Relaxed crystal structures

Ba2HfIrO6 (Fm-3m), relaxed in r2SCAN:
{"group": "Fm-3m", "cell": {"a": 8.179}, "sites": [["Ba", "8c", 0.25, 0.25, 0.25], ["Hf", "4a", 0, 0, 0], ["Ir", "4b", 0.5, 0.5, 0.5], ["O", "24e", 0.2533, 0, 0]]}

Ba2SnIrO6 (Fm-3m), relaxed in r2SCAN:
{"group": "Fm-3m", "cell": {"a": 8.159}, "sites": [["Ba", "8c", 0.25, 0.25, 0.25], ["Sn", "4a", 0, 0, 0], ["Ir", "4b", 0.5, 0.5, 0.5], ["O", "24e", 0.2514, 0, 0]]}

Ba2IrSiO6 (Fm-3m), relaxed in r2SCAN:
{"group": "Fm-3m", "cell": {"a": 7.802}, "sites": [["Ba", "8c", 0.25, 0.25, 0.25], ["Si", "4a", 0, 0, 0], ["Ir", "4b", 0.5, 0.5, 0.5], ["O", "24e", 0.2348, 0, 0]]}
